Relaxed structures from a DFT study of the aqueous equilibrium [AsO(OH)2]⁻ ⇌ [AsO2(OH)]²⁻ + H⁺

They can include metastable forms and fragments. Learned potentials proposed many of the starting structures.

A dissolved species (1 As, 1 H and 3 O atoms, charge -2, singlet), relaxed in B3LYP-D4 in a continuum of water:
5
pbc="F F F"
As 0.243 -0.592 0.531
O -0.251 1.219 -0.036
O 0.833 -1.193 -0.992
O -1.394 -1.163 0.623
H 0.57 1.729 -0.126

A dissolved species (1 As, 1 H and 3 O atoms, charge -2, singlet), relaxed in B3LYP-D4 in a continuum of water:
5
pbc="F F F"
As 0.31 0.427 -0.788
O -1.327 -0.295 -0.011
O 1.333 -0.968 -0.593
O 0.785 1.473 0.52
H -1.101 -0.638 0.872

A dissolved species with 12 outer waters (1 As, 25 H and 15 O atoms, charge -2, singlet), relaxed in B3LYP-D4 in a continuum of water:
41
pbc="F F F"
As 0.325 -0.45 1.898
O 0.312 1.456 1.727
O 0.928 -0.838 0.285
O -1.408 -0.642 1.714
H 1.25 1.757 1.778
O -2.033 -3.215 1.26
H -1.417 -3.385 0.52
H -1.831 -2.262 1.48
O -2.618 0.39 -0.378
H -2.061 1.174 -0.577
H -2.159 -0.008 0.428
O 3.54 -0.23 0.335
H 2.578 -0.515 0.311
H 3.719 0.081 -0.579
O -2.153 -1.626 -2.17
H -2.341 -0.882 -1.541
H -1.456 -2.157 -1.716
O 3.064 2.065 1.739
H 3.269 2.809 1.153
H 3.304 1.254 1.216
O -0.516 -0.428 -3.958
H -1.164 -0.899 -3.366
H -0.056 -1.133 -4.436
O 0.985 0.676 -1.898
H 0.484 0.236 -2.623
H 0.907 0.086 -1.085
O -2.962 0.206 3.642
H -2.368 -0.145 2.899
H -3.829 0.337 3.23
O 3.655 0.791 -2.299
H 2.662 0.752 -2.248
H 3.899 0.131 -2.964
O -1.378 2.539 3.624
H -2.01 1.791 3.71
H -0.731 2.204 2.957
O -0.12 -2.946 -0.832
H 0.332 -2.149 -0.39
H 0.571 -3.416 -1.32
O -0.693 2.468 -0.604
H -0.111 1.954 -1.21
H -0.369 2.171 0.284

A dissolved species with 12 outer waters (1 As, 25 H and 15 O atoms, charge -2, singlet), relaxed in B3LYP-D4 in a continuum of water:
41
pbc="F F F"
As 1.388 -0.22 -0.59
O 1.239 1.674 -0.385
O 0.716 -0.26 -2.212
O 0.005 -0.667 0.395
H 1.479 1.888 0.549
O -2.044 0.895 0.919
H -1.899 1.658 0.32
H -1.257 0.296 0.714
O 0.64 -1.953 2.585
H 0.08 -2.753 2.52
H 0.433 -1.457 1.729
O 1.91 2.115 2.293
H 1.685 3.002 2.612
H 1.426 1.497 2.901
O -1.189 2.761 -1.052
H -0.288 2.436 -0.799
H -1.471 2.101 -1.726
O -1.453 -2.697 -0.463
H -1.06 -2.886 -1.342
H -0.918 -1.903 -0.153
O -1.689 0.599 -2.745
H -2.298 0.026 -2.257
H -0.765 0.249 -2.513
O 2.46 0.059 -4.171
H 2.487 -0.801 -4.615
H 1.807 -0.066 -3.415
O -0.039 -2.716 -2.919
H -0.591 -2.597 -3.706
H 0.265 -1.789 -2.672
O -1.931 1.53 3.52
H -2.678 1.083 3.946
H -2.013 1.31 2.549
O 0.557 0.424 3.983
H -0.361 0.772 3.882
H 0.534 -0.475 3.577
O 2.65 3.106 -2.216
H 2.151 2.594 -1.528
H 2.72 4 -1.853
O -1.032 -4.165 1.802
H -1.17 -3.728 0.921
H -0.485 -4.941 1.613

A dissolved species with 12 outer waters (1 As, 25 H and 15 O atoms, charge -2, singlet), relaxed in B3LYP-D4 in a continuum of water:
41
pbc="F F F"
As 0.78 0.609 0.862
O -0.309 1.952 0.087
O 1.363 -0.123 -0.646
O -0.564 -0.433 1.289
H 0.278 2.683 -0.21
O -2.752 -3.397 -0.284
H -2.493 -3.842 -1.104
H -2.659 -2.423 -0.478
O 1.355 -2.829 -0.677
H 0.751 -3.052 0.07
H 1.372 -1.831 -0.662
O -0.469 -0.439 -2.612
H -0.354 -1.379 -2.867
H 0.21 -0.302 -1.89
O -2.123 0.33 3.241
H -1.514 0.009 2.496
H -2.977 -0.092 3.069
O 4.004 -0.633 -0.3
H 3.034 -0.432 -0.413
H 4.409 0.226 -0.11
O 2.384 1.701 -2.288
H 3.337 1.532 -2.321
H 2.016 0.999 -1.668
O -0.48 -3.088 1.402
H -1.276 -3.32 0.876
H -0.483 -2.085 1.405
O -2.395 -0.733 -0.611
H -1.728 -0.591 0.13
H -1.838 -0.61 -1.414
O -0.001 -3.219 -2.986
H 0.488 -3.161 -2.12
H -0.817 -3.7 -2.781
O 0.027 4.213 3.522
H -0.69 3.744 3.023
H -0.215 5.15 3.474
O -1.893 2.866 2.105
H -2.078 2.023 2.581
H -1.346 2.57 1.331
O 1.533 3.883 -0.902
H 1.945 3.145 -1.422
H 2.168 4.076 -0.197
